Relaxed structures from a DFT study of these cases:
- rutile TiO2 with 1 Ca for Ti and 2 F for O in 16 formula units; lowest arrangement found, stress-free
- anatase TiO2 with 1 Ca for Ti and 2 F for O in 16 formula units; lowest arrangement found, stress-free
- α-PbO2-type TiO2 with 1 Ca for Ti and 2 F for O in 16 formula units; lowest arrangement found, stress-free

They can include metastable forms, forms that only their symmetry keeps from distorting, and reference structures, such as a clean host or a free molecule. Many lattices were held, and may come from another functional. Learned potentials proposed many of the starting structures, and made any amorphous part.

A crystal, started in the rutile structure (1 Ca, 2 F, 30 O and 15 Ti atoms), loosely relaxed in PBEsol with the lattice free:
48
Lattice="4.6517 4.653 5.9226 4.667 4.6686 -5.9464 -4.6061 4.6229 -5.9346" pbc="T T T"
O 0.98 8.391 -10.432
O -1.336 7.848 -8.914
Ti 0.028 9.206 -8.898
O 1.515 10.707 -8.913
Ti 2.388 6.968 -7.426
O 0.999 8.335 -7.431
O 1.465 6.087 -5.964
O 3.288 7.905 -5.979
Ti 0.019 9.198 -5.959
O 1.515 10.697 -5.953
Ti 0.159 4.778 -5.888
O -1.345 7.846 -5.949
Ti 2.488 7.078 -4.551
O 0.929 3.758 -4.454
O -0.86 5.546 -4.454
O 5.603 8.401 -4.467
O 3.781 10.221 -4.467
O 3.753 5.58 -4.435
O 0.961 8.372 -4.431
Ti 2.396 11.549 -4.417
F 1.394 6.013 -3.191
O 3.339 7.959 -3.197
Ti -0.094 4.527 -3.002
Ti 4.632 9.256 -2.951
O 6.097 10.716 -2.961
O -1.401 3.219 -2.946
O 0.956 3.796 -1.506
O 3.897 5.448 -1.497
O -0.822 5.573 -1.506
Ca 2.369 6.986 -1.493
O 5.535 8.376 -1.479
O 0.834 8.516 -1.497
O 3.757 10.153 -1.479
Ti 2.282 2.289 -1.438
Ti 6.944 6.952 -1.449
O 1.411 1.464 -0.007
Ti 0.087 4.707 -0.022
O 7.882 7.922 -0.027
Ti 9.253 9.27 -0.017
O 1.382 6.004 0.201
F 3.329 7.946 0.212
O 3.755 5.581 1.441
Ti 2.259 2.348 1.531
Ti 2.261 6.851 1.564
O 3.217 3.262 2.957
Ti 4.592 4.61 2.952
O 6.072 6.118 2.956
O 3.702 5.602 4.437

A crystal, started in the rutile structure (1 Ca, 2 F, 30 O and 15 Ti atoms), loosely relaxed in PBEsol with the lattice free:
48
Lattice="4.6038 4.6033 5.959 4.6028 4.6144 -5.9668 -4.6586 4.6693 -5.9676" pbc="T T T"
O 0.901 8.343 -10.45
O -1.429 7.852 -8.947
Ti -0.095 9.234 -8.921
O 1.389 10.664 -8.946
O 0.892 8.339 -7.458
Ti 2.279 7.12 -7.435
Ti 0.055 4.774 -5.995
O 1.4 6.035 -6.026
O -1.431 7.85 -5.972
O 3.21 7.84 -5.998
Ti -0.1 9.232 -5.984
O 1.393 10.659 -5.982
O 0.891 3.686 -4.502
O -0.935 5.512 -4.51
O 3.748 5.48 -4.473
Ti 2.381 6.853 -4.486
O 5.507 8.3 -4.465
O 0.873 8.354 -4.48
O 3.663 10.146 -4.469
O 1.343 5.956 -3.255
O 3.238 7.861 -3.21
Ti -0.053 4.718 -3.058
Ti 0.026 9.163 -3.09
Ti 4.454 9.239 -3.011
O -1.409 3.208 -2.949
O 6.001 10.616 -2.924
Ti 2.181 2.36 -1.496
O 0.934 3.764 -1.489
O 3.825 5.407 -1.493
O -0.851 5.575 -1.508
Ca 2.231 6.926 -1.479
Ti 6.833 6.97 -1.504
O 5.444 8.279 -1.48
O 0.725 8.517 -1.5
O 3.643 10.067 -1.487
O 1.388 1.421 -0.014
Ti -0.035 4.724 -0.023
O 7.808 7.822 -0.007
Ti 0.037 9.151 0.097
F 3.254 7.859 0.217
O 1.334 5.952 0.262
Ti 2.193 2.362 1.501
O 3.731 5.493 1.479
Ti 6.823 6.944 1.457
Ti 2.262 6.755 1.645
O 3.198 3.215 2.984
O 5.99 6.029 2.985
F 3.643 5.564 4.477

A crystal, started in the rutile structure (CaTi15O30F2), loosely relaxed in PBEsol with the lattice free:
{"group": "Fmm2", "cell": {"a": 13.056, "b": 13.146, "c": 11.895}, "sites": [["Ca", "4a", 0, 0, 0.6181], ["F", "8c", 0, 0.1047, 0.4779], ["O", "8c", 0, 0.0978, 0.2436], ["O", "8c", 0, 0.0979, 0.9981], ["O", "8c", 0, 0.1041, 0.7643], ["O", "8d", 0.1472, 0, 0.1221], ["O", "8d", 0.1489, 0, 0.3768], ["O", "8d", 0.1532, 0, 0.8709], ["O", "8d", 0.1659, 0, 0.6225], ["O", "16e", 0.0965, 0.245, 0.6206], ["O", "16e", 0.0981, 0.2492, 0.3731], ["O", "16e", 0.2475, 0.1526, 0.2473], ["O", "16e", 0.2475, 0.1527, 0.9978], ["Ti", "4a", 0, 0, 0.116], ["Ti", "4a", 0, 0, 0.3513], ["Ti", "4a", 0, 0, 0.8668], ["Ti", "8b", 0.25, 0.25, 0.1127], ["Ti", "8b", 0.25, 0.25, 0.3629], ["Ti", "8c", 0, 0.2391, 0.9896], ["Ti", "8c", 0, 0.2442, 0.7411], ["Ti", "8d", 0.2477, 0, 0.2421], ["Ti", "8d", 0.2487, 0, 0.9929]]}

A crystal, started in the rutile structure (1 Ca, 2 F, 30 O and 15 Ti atoms), loosely relaxed in PBEsol with the lattice free:
48
Lattice="4.6015 4.605 5.9562 4.6096 4.6043 -5.9618 -4.6613 4.664 -5.9557" pbc="T T T"
O 0.948 8.288 -10.484
Ti 0.15 9.111 -9.086
O -1.394 7.82 -8.954
O 1.398 10.624 -8.949
Ti 2.385 7.042 -7.606
O 0.879 8.331 -7.435
F 1.368 5.96 -6.183
O 3.279 7.871 -6.224
O -3.219 6.049 -5.978
Ti 4.5 9.253 -5.968
O 1.35 10.668 -5.97
O 3.182 12.425 -5.97
Ti 0.062 9.209 -5.918
O 0.965 3.762 -4.493
O 3.871 5.339 -4.467
O -0.831 5.561 -4.494
Ca 2.368 6.912 -4.48
O 5.467 8.269 -4.481
O 0.771 8.439 -4.469
O 3.659 10.066 -4.473
O -1.396 3.229 -3.041
Ti 0.01 4.751 -2.977
O 6.015 10.623 -3.027
Ti 4.512 9.254 -2.93
O 1.377 5.969 -2.757
O 3.271 7.87 -2.717
Ti 2.272 2.42 -1.501
O 0.935 3.701 -1.517
O -0.91 5.546 -1.505
F 3.726 5.492 -1.497
Ti 6.882 6.98 -1.521
Ti 2.157 7.057 -1.491
O 5.545 8.319 -1.48
O 0.843 8.368 -1.52
O 3.72 10.149 -1.467
Ti 0.02 0.071 -0.039
O 3.202 3.222 -0.008
O 1.397 5.996 0.005
O 3.2 7.809 0.031
Ti 4.453 9.162 0.002
Ti 2.27 6.767 1.445
Ti 2.242 2.404 1.483
O 3.711 5.519 1.464
Ti 6.886 6.998 1.452
Ti 4.618 4.7 2.948
O 3.188 3.208 2.955
O 6.01 6.015 2.959
O 3.7 5.501 4.463

A crystal, started in the rutile structure (1 Ca, 2 F, 30 O and 15 Ti atoms), relaxed in PBEsol with the lattice free:
48
Lattice="4.6583 4.6486 5.9648 4.6492 4.6492 -5.9583 -4.6116 4.6025 -5.9653" pbc="T T T"
F 0.98 8.283 -10.585
F -1.468 7.716 -8.873
O 1.602 10.778 -8.867
Ti 2.361 7.076 -7.371
O 0.98 8.292 -7.169
Ti 0.098 4.741 -5.885
O -3.201 5.984 -5.863
O 1.42 6.032 -5.903
O -1.4 7.789 -5.925
O 3.263 7.877 -5.901
Ti -0.041 9.143 -5.906
O 1.467 10.663 -5.92
O 3.275 12.456 -5.854
O 3.685 5.605 -4.659
O 0.923 3.701 -4.397
O -0.831 5.544 -4.389
Ti 2.453 6.979 -4.391
O 0.964 8.333 -4.381
O 5.601 8.395 -4.39
O 3.755 10.151 -4.387
O -1.458 3.241 -2.926
Ti 0.122 4.721 -2.917
Ca 4.641 4.679 -2.929
O 1.503 6.003 -2.913
O 3.304 7.796 -2.899
O -1.33 7.875 -2.918
Ti 0.172 9.185 -2.932
Ti 4.73 9.378 -2.916
O 1.458 10.648 -2.914
O 6.056 10.746 -2.925
Ti 6.98 7.034 -1.463
O 0.923 3.698 -1.422
O -0.826 5.544 -1.428
Ti 2.449 6.988 -1.363
O 0.949 8.348 -1.449
O 5.605 8.398 -1.423
O 3.759 10.154 -1.429
Ti 2.178 2.196 -1.305
O 3.684 5.59 -1.163
Ti 9.128 9.308 -0.06
Ti 0.08 4.715 0.052
O 1.422 6.044 0.098
O 3.247 7.869 0.1
Ti 6.847 6.866 1.455
Ti 2.348 2.393 1.625
O 3.774 5.543 1.607
Ti 2.512 6.878 1.575
O 3.745 5.544 4.492

A crystal, started in the rutile structure (1 Ca, 2 F, 30 O and 15 Ti atoms), relaxed in r2SCAN+rVV10 with the lattice free:
48
Lattice="4.6453 4.6354 5.9845 4.6377 4.6369 -5.9799 -4.6027 4.5944 -5.9857" pbc="T T T"
F 0.977 8.266 -10.628
F -1.473 7.702 -8.904
O 1.59 10.757 -8.9
Ti 2.347 7.054 -7.403
O 0.974 8.272 -7.194
Ti 0.096 4.713 -5.909
O -3.196 5.973 -5.886
O 1.417 6.018 -5.921
O -1.403 7.78 -5.943
O 3.258 7.864 -5.922
Ti -0.041 9.132 -5.93
O 1.457 10.638 -5.939
O 3.262 12.432 -5.877
O 3.677 5.594 -4.669
O 0.919 3.696 -4.41
O -0.835 5.54 -4.406
Ti 2.438 6.961 -4.412
O 0.957 8.317 -4.397
O 5.584 8.379 -4.409
O 3.74 10.134 -4.403
O -1.456 3.245 -2.936
Ti 0.12 4.693 -2.924
Ca 4.633 4.658 -2.942
O 1.497 5.989 -2.922
O 3.294 7.786 -2.912
O -1.33 7.859 -2.928
Ti 0.162 9.162 -2.941
Ti 4.718 9.33 -2.922
O 1.446 10.624 -2.925
O 6.036 10.726 -2.937
Ti 6.982 6.992 -1.47
O 0.943 8.331 -1.454
O 0.92 3.693 -1.429
O -0.832 5.538 -1.432
Ti 2.434 6.966 -1.37
O 5.588 8.382 -1.429
O 3.745 10.138 -1.434
Ti 2.184 2.184 -1.312
O 3.675 5.58 -1.177
Ti 9.103 9.291 -0.058
Ti 0.075 4.687 0.065
O 1.417 6.033 0.098
O 3.242 7.858 0.098
Ti 6.838 6.837 1.462
Ti 2.36 2.365 1.626
O 3.76 5.532 1.609
Ti 2.498 6.862 1.576
O 3.733 5.533 4.508

A crystal, started in the rutile structure (1 Ca, 2 F, 30 O and 15 Ti atoms), relaxed in LDA with the lattice free:
48
Lattice="4.5973 4.5906 5.9163 4.594 4.5928 -5.9156 -4.5686 4.5642 -5.9181" pbc="T T T"
F 0.961 8.204 -10.498
F -1.463 7.645 -8.801
O 1.561 10.666 -8.801
Ti 2.359 11.484 -7.372
Ti 2.305 6.976 -7.339
Ti -2.393 6.729 -7.215
O 0.959 8.21 -7.123
O 1.397 5.973 -5.856
O -1.398 7.721 -5.882
O 3.226 7.806 -5.86
Ti -0.038 9.07 -5.86
O 1.431 10.547 -5.879
Ti 0.079 4.653 -5.847
O -3.173 5.925 -5.808
Ti 4.64 9.209 -5.85
O 3.225 12.328 -5.805
O 3.641 5.55 -4.624
Ti 2.216 11.338 -4.474
O 0.912 3.666 -4.36
O -0.835 5.499 -4.354
Ti 2.388 6.888 -4.369
O 0.942 8.25 -4.351
O 5.529 8.303 -4.363
O 3.695 10.048 -4.352
Ti -2.223 6.9 -4.314
O -1.433 3.23 -2.905
Ti 0.091 4.626 -2.892
Ca 4.575 4.629 -2.908
O 1.478 5.944 -2.887
O 3.262 7.728 -2.882
O -1.325 7.801 -2.892
Ti 0.143 9.102 -2.913
Ti 4.651 9.219 -2.891
O 1.423 10.543 -2.893
O 5.977 10.629 -2.904
O 0.909 3.661 -1.413
O -0.834 5.499 -1.417
Ti 2.381 6.895 -1.37
O 0.929 8.267 -1.435
O 5.532 8.305 -1.411
O 3.697 10.05 -1.42
O 3.635 5.537 -1.16
Ti 9.033 9.206 -0.062
O 1.395 5.989 0.098
O 3.207 7.8 0.097
Ti 2.449 6.799 1.541
O 3.721 5.484 1.592
O 3.694 5.49 4.454

A crystal, started in the columbite structure (1 Ca, 2 F, 30 O and 15 Ti atoms), loosely relaxed in PBEsol with the lattice free:
48
Lattice="4.5505 5.5106 -0.0285 4.6101 -5.56 -0.0168 0.049 0.0104 -9.8498" pbc="T T T"
O 8.099 -0.635 -9.591
O 3.46 -0.744 -9.481
O 3.316 2.102 -9.502
F 3.501 -3.377 -9.323
Ti 6.862 -1.775 -8.737
Ti 4.57 0.928 -8.663
Ti 4.753 -4.706 -8.58
Ti 2.298 -1.789 -8.54
O 5.872 -3.458 -7.861
O 5.861 2.055 -7.874
O 5.629 -0.723 -7.822
O 1.051 -0.639 -7.797
O 8.126 0.601 -7.075
O 3.327 3.404 -7.08
O 3.361 -2.138 -7.004
O 3.514 0.621 -7.02
Ti 4.626 -1.009 -6.158
Ti 6.892 1.73 -6.23
Ti 2.395 1.833 -6.232
Ti 4.54 4.49 -6.152
O 5.831 3.402 -5.478
O 5.856 -2.134 -5.356
O 1.076 0.64 -5.416
O 5.632 0.617 -5.414
O 3.39 -3.478 -4.595
O 3.555 -0.688 -4.607
O 8.153 -0.714 -4.599
O 3.317 2.102 -4.611
Ti 4.739 -4.561 -3.909
Ti 4.568 0.95 -3.768
Ti 2.294 -1.802 -3.729
Ti 6.863 -1.806 -3.703
O 5.709 2.185 -3.175
O 5.861 -3.43 -2.949
O 1.101 -0.642 -2.902
O 5.683 -0.615 -2.875
F 8.257 0.487 -2.311
O 3.375 -2.039 -2.205
O 3.528 0.687 -2.117
O 3.309 3.421 -2.102
Ca 6.818 1.69 -1.328
Ti 2.305 1.793 -1.272
Ti 4.65 4.499 -1.268
Ti 4.549 -0.983 -1.246
O 5.798 -2.167 -0.474
O 0.979 0.673 -0.449
O 5.728 3.436 -0.353
O 5.404 0.468 -0.312

A crystal, started in the columbite structure (1 Ca, 2 F, 30 O and 15 Ti atoms), loosely relaxed in PBEsol with the lattice free:
48
Lattice="4.5915 5.5447 -0.0374 4.5653 -5.5229 -0.0146 0.0562 0.0204 -9.8517" pbc="T T T"
O 8.113 -0.575 -9.534
O 3.482 -0.668 -9.42
O 3.345 2.145 -9.443
O 3.475 -3.333 -9.164
Ti 6.923 -1.761 -8.702
Ti 4.607 -4.567 -8.561
Ti 4.595 0.977 -8.607
Ti 2.376 -1.814 -8.519
O 5.879 -3.418 -7.774
O 5.661 -0.69 -7.772
O 1.063 -0.686 -7.723
O 5.857 2.08 -7.748
O 8.156 0.654 -6.964
O 3.374 3.412 -7.015
O 3.358 -2.1 -6.869
O 3.561 0.637 -6.943
Ti 4.678 -0.991 -6.196
Ti 2.378 1.843 -6.221
Ti 4.634 4.529 -6.194
Ti 6.882 1.777 -6.149
O 5.859 -2.089 -5.292
O 1.127 0.647 -5.341
O 5.656 0.652 -5.308
O 5.873 3.424 -5.344
O 8.175 -0.656 -4.55
O 3.347 -3.446 -4.46
O 3.569 -0.628 -4.53
O 3.362 2.117 -4.52
Ti 4.722 -4.557 -3.844
Ti 4.46 0.865 -3.761
Ti 2.365 -1.765 -3.708
Ti 6.921 -1.728 -3.665
F 5.727 2.191 -3.025
O 5.843 -3.418 -2.883
O 1.121 -0.688 -2.846
O 5.691 -0.583 -2.81
F 8.269 0.524 -2.264
O 3.376 -2.025 -2.137
O 3.553 0.704 -2.077
O 3.37 3.435 -2.055
Ti 4.549 -0.942 -1.19
Ca 6.903 1.726 -1.194
Ti 2.256 1.795 -1.216
Ti 4.694 4.516 -1.215
O 5.809 -2.134 -0.422
O 1.002 0.665 -0.415
O 5.422 0.508 -0.255
O 5.77 3.464 -0.295

A crystal, started in the columbite structure (1 Ca, 2 F, 30 O and 15 Ti atoms), loosely relaxed in PBEsol with the lattice free:
48
Lattice="4.5793 5.5392 -0.0108 4.5607 -5.5237 -0.0208 0.0341 -0.0089 -9.8802" pbc="T T T"
F 3.697 -0.516 -9.683
F 3.41 -3.51 -9.57
O 8.144 -0.682 -9.497
O 3.364 2.103 -9.485
Ca 2.33 -1.761 -8.652
Ti 6.88 -1.805 -8.693
Ti 4.694 -4.731 -8.588
Ti 4.69 1.018 -8.621
O 5.816 -3.401 -7.855
O 5.591 -0.674 -7.887
O 5.794 2.061 -7.726
O 0.936 -0.514 -7.628
O 3.507 0.611 -7.092
O 8.038 0.676 -7.019
O 3.33 3.425 -7.024
O 3.446 -2.197 -6.784
Ti 4.6 -0.968 -6.212
Ti 2.247 1.756 -6.221
Ti 6.934 1.828 -6.134
Ti 4.506 4.56 -6.118
O 5.853 -2.1 -5.37
O 1.036 0.704 -5.304
O 5.613 0.678 -5.35
O 5.814 3.47 -5.323
O 3.329 2.119 -4.592
O 3.312 -3.422 -4.468
O 3.539 -0.628 -4.547
O 8.081 -0.628 -4.527
Ti 6.901 -1.855 -3.769
Ti 4.559 0.96 -3.821
Ti 4.576 -4.538 -3.661
Ti 2.289 -1.751 -3.738
O 5.813 2.094 -2.966
O 5.826 -3.414 -2.863
O 1.048 -0.646 -2.884
O 5.655 -0.645 -2.947
O 3.342 -2.081 -2.084
O 3.568 0.673 -2.101
O 8.118 0.691 -2.088
O 3.321 3.413 -2.093
Ti 4.685 -0.979 -1.427
Ti 6.744 1.816 -1.396
Ti 4.571 4.561 -1.263
Ti 2.35 1.774 -1.233
O 5.734 3.342 -0.643
O 5.81 -2.093 -0.446
O 5.678 0.68 -0.433
O 1.105 0.603 -0.335

A crystal, started in the columbite structure (1 Ca, 2 F, 30 O and 15 Ti atoms), loosely relaxed in PBEsol with the lattice free:
48
Lattice="4.5695 5.5273 0.0049 4.5986 -5.5514 0.031 -0.0386 0.0234 -9.8566" pbc="T T T"
O 8.102 -0.658 -9.451
O 3.299 2.153 -9.456
O 3.35 -3.386 -9.397
O 3.522 -0.62 -9.415
Ti 6.967 -1.806 -8.555
Ti 2.282 -1.745 -8.594
Ti 4.53 1.033 -8.637
Ti 4.574 -4.553 -8.541
O 5.619 -0.667 -7.875
O 5.801 -3.392 -7.787
O 1.02 -0.623 -7.757
O 5.798 2.13 -7.802
O 3.304 -2.065 -6.996
O 3.522 0.69 -6.991
O 8.121 0.664 -6.977
O 3.314 3.473 -7.001
Ti 4.664 -0.944 -6.317
Ti 2.243 1.815 -6.172
Ti 6.851 1.809 -6.173
Ti 4.611 4.572 -6.104
O 5.714 0.578 -5.558
O 5.719 -2.068 -5.325
O 1.005 0.642 -5.326
O 5.766 3.38 -5.248
F 3.464 -0.737 -4.593
O 3.099 2.254 -4.65
O 3.321 -3.452 -4.491
O 8.11 -0.649 -4.481
Ti 4.535 -4.588 -3.682
Ti 6.842 -1.82 -3.718
Ca 4.58 1.015 -3.719
Ti 2.213 -1.941 -3.538
O 1.054 -0.648 -2.854
O 5.83 -3.483 -2.809
O 5.657 -0.76 -2.741
O 5.968 2.243 -2.661
O 3.365 3.372 -2.104
O 3.419 -2.068 -2.011
O 8.131 0.633 -2.015
F 3.412 0.587 -1.878
Ti 4.669 -1.002 -1.155
Ti 2.118 1.897 -1.185
Ti 4.584 4.498 -1.247
Ti 6.955 1.78 -1.123
O 1.037 0.667 -0.392
O 5.622 0.663 -0.394
O 5.859 -2.153 -0.348
O 5.844 3.45 -0.345

A crystal, started in the columbite structure (CaTi15O30F2), loosely relaxed in PBEsol with the lattice free:
{"group": "C2", "cell": {"a": 9.185, "b": 11.089, "c": 9.821, "beta": 90.67}, "sites": [["Ca", "2b", 0, 0.4046, 0.5], ["F", "4c", 0.1285, 0.4473, 0.6844], ["O", "4c", 0.1106, 0.9443, 0.6671], ["O", "4c", 0.1117, 0.4389, 0.1676], ["O", "4c", 0.1134, 0.5579, 0.9196], ["O", "4c", 0.1135, 0.94, 0.1642], ["O", "4c", 0.1142, 0.0595, 0.9133], ["O", "4c", 0.115, 0.0588, 0.4163], ["O", "4c", 0.1189, 0.5671, 0.4052], ["O", "4c", 0.1259, 0.6855, 0.669], ["O", "4c", 0.1313, 0.1975, 0.6609], ["O", "4c", 0.1331, 0.8069, 0.9181], ["O", "4c", 0.1354, 0.814, 0.412], ["O", "4c", 0.1358, 0.1881, 0.1646], ["O", "4c", 0.1361, 0.3089, 0.9162], ["O", "4c", 0.1381, 0.6923, 0.1611], ["O", "4c", 0.161, 0.2975, 0.4024], ["Ti", "2a", 0, 0.4094, 0], ["Ti", "2a", 0, 0.9103, 0], ["Ti", "2b", 0, 0.9147, 0.5], ["Ti", "4c", 0.006, 0.0913, 0.7447], ["Ti", "4c", 0.0089, 0.5896, 0.2444], ["Ti", "4c", 0.2348, 0.8271, 0.2405], ["Ti", "4c", 0.2447, 0.1589, 0.0088], ["Ti", "4c", 0.2456, 0.6639, 0.5078], ["Ti", "4c", 0.2458, 0.8376, 0.7515]]}

A crystal, started in the columbite structure (CaTi15O30F2), relaxed in PBEsol with the lattice free:
{"group": "C2", "cell": {"a": 9.131, "b": 11.054, "c": 9.876, "beta": 90.62}, "sites": [["Ca", "2b", 0, 0.9062, 0.5], ["F", "4c", 0.1502, 0.7956, 0.396], ["O", "4c", 0.1114, 0.4393, 0.667], ["O", "4c", 0.112, 0.441, 0.1653], ["O", "4c", 0.1123, 0.0596, 0.9229], ["O", "4c", 0.1125, 0.5584, 0.9121], ["O", "4c", 0.1154, 0.559, 0.4174], ["O", "4c", 0.1173, 0.9358, 0.1636], ["O", "4c", 0.1202, 0.0627, 0.4047], ["O", "4c", 0.1241, 0.9483, 0.6891], ["O", "4c", 0.1291, 0.1901, 0.6654], ["O", "4c", 0.1292, 0.6957, 0.6582], ["O", "4c", 0.1315, 0.3081, 0.9208], ["O", "4c", 0.136, 0.8072, 0.9164], ["O", "4c", 0.1372, 0.1885, 0.1647], ["O", "4c", 0.1405, 0.6878, 0.1642], ["O", "4c", 0.1409, 0.3111, 0.4199], ["Ti", "2a", 0, 0.4235, 0], ["Ti", "2a", 0, 0.9089, 0], ["Ti", "2b", 0, 0.4122, 0.5], ["Ti", "4c", 0.0072, 0.0859, 0.7545], ["Ti", "4c", 0.0084, 0.5904, 0.2539], ["Ti", "4c", 0.2356, 0.3376, 0.7664], ["Ti", "4c", 0.2408, 0.1589, 0.4941], ["Ti", "4c", 0.2481, 0.1604, 0.0076], ["Ti", "4c", 0.2492, 0.8368, 0.7511]]}

A crystal, started in the columbite structure (CaTi15O30F2), loosely relaxed in r2SCAN+rVV10 with the lattice free:
{"group": "C2", "cell": {"a": 9.131, "b": 11.049, "c": 9.886, "beta": 90.65}, "sites": [["Ca", "2b", 0, 0.9037, 0.5], ["F", "4c", 0.1509, 0.7951, 0.3951], ["O", "4c", 0.1118, 0.4401, 0.6668], ["O", "4c", 0.1124, 0.4416, 0.165], ["O", "4c", 0.1126, 0.0591, 0.9225], ["O", "4c", 0.113, 0.5581, 0.9119], ["O", "4c", 0.1158, 0.5589, 0.417], ["O", "4c", 0.1176, 0.9361, 0.1636], ["O", "4c", 0.1207, 0.0617, 0.4053], ["O", "4c", 0.1245, 0.9487, 0.6883], ["O", "4c", 0.128, 0.1906, 0.6655], ["O", "4c", 0.1283, 0.6967, 0.6572], ["O", "4c", 0.131, 0.3077, 0.9205], ["O", "4c", 0.1356, 0.8068, 0.9161], ["O", "4c", 0.1372, 0.1887, 0.1649], ["O", "4c", 0.1404, 0.6883, 0.1638], ["O", "4c", 0.1407, 0.3109, 0.4199], ["Ti", "2a", 0, 0.423, 0], ["Ti", "2a", 0, 0.9085, 0], ["Ti", "2b", 0, 0.4123, 0.5], ["Ti", "4c", 0.0065, 0.0856, 0.7541], ["Ti", "4c", 0.0083, 0.5911, 0.254], ["Ti", "4c", 0.2351, 0.3379, 0.7664], ["Ti", "4c", 0.2403, 0.1587, 0.4946], ["Ti", "4c", 0.2479, 0.1601, 0.0075], ["Ti", "4c", 0.2492, 0.8373, 0.7511]]}

A crystal, started in the columbite structure (CaTi15O30F2), loosely relaxed in LDA with the lattice free:
{"group": "C2", "cell": {"a": 9.06, "b": 10.935, "c": 9.799, "beta": 90.63}, "sites": [["Ca", "2b", 0, 0.9051, 0.5], ["F", "4c", 0.1501, 0.7954, 0.3958], ["O", "4c", 0.1113, 0.4401, 0.6672], ["O", "4c", 0.1119, 0.4412, 0.1657], ["O", "4c", 0.112, 0.0591, 0.923], ["O", "4c", 0.1126, 0.5584, 0.912], ["O", "4c", 0.1153, 0.5588, 0.4176], ["O", "4c", 0.117, 0.9364, 0.1641], ["O", "4c", 0.1201, 0.0617, 0.4048], ["O", "4c", 0.1242, 0.9487, 0.6882], ["O", "4c", 0.1291, 0.6961, 0.6575], ["O", "4c", 0.1293, 0.191, 0.6654], ["O", "4c", 0.1314, 0.3076, 0.9213], ["O", "4c", 0.1361, 0.8071, 0.9161], ["O", "4c", 0.1373, 0.1888, 0.1652], ["O", "4c", 0.1409, 0.3108, 0.4202], ["O", "4c", 0.1409, 0.6883, 0.1641], ["Ti", "2a", 0, 0.4237, 0], ["Ti", "2a", 0, 0.9095, 0], ["Ti", "2b", 0, 0.413, 0.5], ["Ti", "4c", 0.0064, 0.085, 0.7541], ["Ti", "4c", 0.0075, 0.5902, 0.2538], ["Ti", "4c", 0.2355, 0.3371, 0.7662], ["Ti", "4c", 0.2403, 0.159, 0.4954], ["Ti", "4c", 0.248, 0.1611, 0.007], ["Ti", "4c", 0.2495, 0.8359, 0.7506]]}
